Relaxed point defects in BiTlS2 (C2/m)

Each is one defect in a periodic cell, named by the atoms that it adds and removes. Nearby atoms may have rearranged, and its site needn't be the most stable one. Unless it was free, the lattice is the bulk crystal's, which may come from another functional.

One Bi vacancy (Bi15S32Tl16, net moment 1 μB), relaxed in r2SCAN:
63
Lattice="-5.1573 8.0865 7.3311 5.1573 8.0865 -7.3311 -10.0489 -24.2594 -6.6802" pbc="T T T"
Tl -4.444 -13.139 -12.261
S -5.785 -11.133 -10.093
S -5.764 -15.096 -10.006
Bi 0.813 -0.973 -8.913
Tl -2.987 -7.075 -8.579
Bi -6.899 -17.13 -8.55
Bi -6.864 -13.12 -8.526
Bi -6.803 -9.073 -8.52
S -0.101 1.028 -7.051
S -0.277 -3.023 -7.047
S -4.641 -4.971 -6.851
S -7.942 -19.194 -6.751
S -8.038 -11.007 -6.764
S -4.683 -9.117 -6.789
S -7.907 -7.02 -6.791
S -8.021 -15.124 -6.7
Tl -1.721 -5.162 -5.347
Tl -1.832 -0.98 -5.281
Tl -1.843 3.112 -5.344
Bi 1.938 5.141 -5.304
Bi -5.796 -11.004 -5.113
Bi -5.805 -2.987 -5.067
Bi -5.797 -7.014 -5.026
Tl -9.497 -17.193 -4.882
Tl -9.489 -13.062 -4.889
Tl -9.597 -8.943 -4.869
S 1.058 3.008 -4.015
S -6.915 -5.045 -3.483
S 0.741 6.699 -3.505
S -6.808 -8.992 -3.447
S -6.781 -0.997 -3.41
S -3.384 5.213 -3.426
S -6.797 -13.09 -3.312
S -3.36 -3.033 -3.271
S -3.385 1.124 -3.332
S -3.45 -7.002 -3.172
S -10.924 -11.017 -2.776
S -10.731 -15.134 -2.684
Bi -4.455 3.116 -1.81
Tl -0.576 9.035 -1.816
Tl -0.664 1.194 -1.74
Tl -0.598 4.818 -1.727
Bi -4.179 -1 -1.609
Bi -4.328 -4.998 -1.537
Tl -8.204 -3.024 -1.352
Tl -8.228 -10.997 -1.341
Tl -8.293 -7.017 -1.312
Bi -11.902 -13.123 -1.154
S -1.868 -1.103 -0.347
S -2.136 6.964 -0.073
S -2.119 11.172 -0.059
S -5.326 -2.843 0.272
S -4.597 1.299 0.332
S -2.796 2.346 0.392
S -9.919 -4.99 0.546
S -9.896 -9.043 0.579
Bi -3.081 9.071 1.785
Bi -3.333 4.977 1.96
Tl -6.82 -0.82 2.098
Bi -10.972 -7.075 2.239
S -4.152 7.14 3.435
S -4.463 3.347 3.741
Tl -5.738 5.011 5.592
